Relaxed crystal structures

KSnAs (P-3m1), relaxed in r2SCAN+rVV10:
{"group": "P-3m1", "cell": {"a": 4.103, "c": 12.784}, "sites": [["K", "1a", 0, 0, 0], ["K", "1b", 0, 0, 0.5], ["As", "2d", "1/3", "2/3", 0.1825], ["Sn", "2d", "1/3", "2/3", 0.7145]]}

Nb2Sn3C (P-3m1), relaxed in r2SCAN+rVV10:
{"group": "P-3m1", "cell": {"a": 3.212, "c": 13.113}, "sites": [["C", "1a", 0, 0, 0], ["Sn", "1b", 0, 0, 0.5], ["Nb", "2d", "1/3", "2/3", 0.0897], ["Sn", "2d", "1/3", "2/3", 0.7254]]}

CaHgSn2N2 (P-3m1), relaxed in r2SCAN+rVV10:
{"group": "P-3m1", "cell": {"a": 3.341, "c": 12.211}, "sites": [["Ca", "1a", 0, 0, 0], ["Hg", "1b", 0, 0, 0.5], ["N", "2d", "1/3", "2/3", 0.125], ["Sn", "2d", "1/3", "2/3", 0.7735]]}

CaInSn2N2 (P-3m1), relaxed in r2SCAN+rVV10:
{"group": "P-3m1", "cell": {"a": 3.328, "c": 11.558}, "sites": [["Ca", "1a", 0, 0, 0], ["In", "1b", 0, 0, 0.5], ["N", "2d", "1/3", "2/3", 0.1323], ["Sn", "2d", "1/3", "2/3", 0.7599]]}

CsPt2Sn3 (P-3m1), relaxed in r2SCAN:
{"group": "P-3m1", "cell": {"a": 4.321, "c": 10.423}, "sites": [["Sn", "1a", 0, 0, 0], ["Cs", "1b", 0, 0, 0.5], ["Pt", "2d", "1/3", "2/3", 0.1115], ["Sn", "2d", "1/3", "2/3", 0.7775]]}

TlBaSn2N2 (P-3m1), relaxed in r2SCAN+rVV10:
{"group": "P-3m1", "cell": {"a": 3.447, "c": 12.335}, "sites": [["Ba", "1a", 0, 0, 0], ["Tl", "1b", 0, 0, 0.5], ["N", "2d", "1/3", "2/3", 0.1585], ["Sn", "2d", "1/3", "2/3", 0.7494]]}

TlCaSn2N2 (P-3m1), relaxed in r2SCAN+rVV10:
{"group": "P-3m1", "cell": {"a": 3.347, "c": 11.66}, "sites": [["Ca", "1a", 0, 0, 0], ["Tl", "1b", 0, 0, 0.5], ["N", "2d", "1/3", "2/3", 0.1308], ["Sn", "2d", "1/3", "2/3", 0.7627]]}

SrHgSn2P2 (P-3m1), relaxed in r2SCAN+rVV10:
{"group": "P-3m1", "cell": {"a": 4.116, "c": 10.767}, "sites": [["Sr", "1a", 0, 0, 0], ["Hg", "1b", 0, 0, 0.5], ["P", "2d", "1/3", "2/3", 0.1799], ["Sn", "2d", "1/3", "2/3", 0.6978]]}

CaHgSn2P2 (P-3m1), relaxed in r2SCAN+rVV10:
{"group": "P-3m1", "cell": {"a": 3.998, "c": 10.742}, "sites": [["Ca", "1a", 0, 0, 0], ["Hg", "1b", 0, 0, 0.5], ["P", "2d", "1/3", "2/3", 0.1673], ["Sn", "2d", "1/3", "2/3", 0.7041]]}

CaHgSn2P2 (P-3m1), relaxed in r2SCAN:
{"group": "P-3m1", "cell": {"a": 4.022, "c": 11.028}, "sites": [["Ca", "1a", 0, 0, 0], ["Hg", "1b", 0, 0, 0.5], ["P", "2d", "1/3", "2/3", 0.1635], ["Sn", "2d", "1/3", "2/3", 0.712]]}

YbHgSn2P2 (P-3m1), relaxed in r2SCAN+rVV10:
{"group": "P-3m1", "cell": {"a": 3.981, "c": 10.61}, "sites": [["Yb", "1a", 0, 0, 0], ["Hg", "1b", 0, 0, 0.5], ["P", "2d", "1/3", "2/3", 0.1575], ["Sn", "2d", "1/3", "2/3", 0.708]]}

YbSn2P2 (R-3m), relaxed in r2SCAN+rVV10:
{"group": "R-3m", "cell": {"a": 4.03, "c": 25.179}, "sites": [["Yb", "3a", 0, 0, 0], ["Sn", "6c", 0, 0, 0.2136], ["P", "6c", 0, 0, 0.3994]]}

LiHgSn2P2 (P-3m1), relaxed in r2SCAN:
{"group": "P-3m1", "cell": {"a": 3.88, "c": 10.651}, "sites": [["Li", "1a", 0, 0, 0], ["Hg", "1b", 0, 0, 0.5], ["P", "2d", "1/3", "2/3", 0.1575], ["Sn", "2d", "1/3", "2/3", 0.719]]}

CaHgSn2As2 (P-3m1), relaxed in r2SCAN+rVV10:
{"group": "P-3m1", "cell": {"a": 4.138, "c": 10.66}, "sites": [["Ca", "1a", 0, 0, 0], ["Hg", "1b", 0, 0, 0.5], ["As", "2d", "1/3", "2/3", 0.1704], ["Sn", "2d", "1/3", "2/3", 0.6961]]}

MgHgSn2P2 (P-3m1), relaxed in r2SCAN+rVV10:
{"group": "P-3m1", "cell": {"a": 3.844, "c": 10.535}, "sites": [["Mg", "1a", 0, 0, 0], ["Hg", "1b", 0, 0, 0.5], ["P", "2d", "1/3", "2/3", 0.151], ["Sn", "2d", "1/3", "2/3", 0.7092]]}

LaHgSn2P2 (P-3m1), relaxed in r2SCAN:
{"group": "P-3m1", "cell": {"a": 4.25, "c": 10.222}, "sites": [["La", "1a", 0, 0, 0], ["Hg", "1b", 0, 0, 0.5], ["P", "2d", "1/3", "2/3", 0.1732], ["Sn", "2d", "1/3", "2/3", 0.7064]]}

EuHgSn2P2 (P-3m1), relaxed in r2SCAN+rVV10:
{"group": "P-3m1", "cell": {"a": 4.094, "c": 10.559}, "sites": [["Eu", "1a", 0, 0, 0], ["Hg", "1b", 0, 0, 0.5], ["P", "2d", "1/3", "2/3", 0.17], ["Sn", "2d", "1/3", "2/3", 0.7035]]}
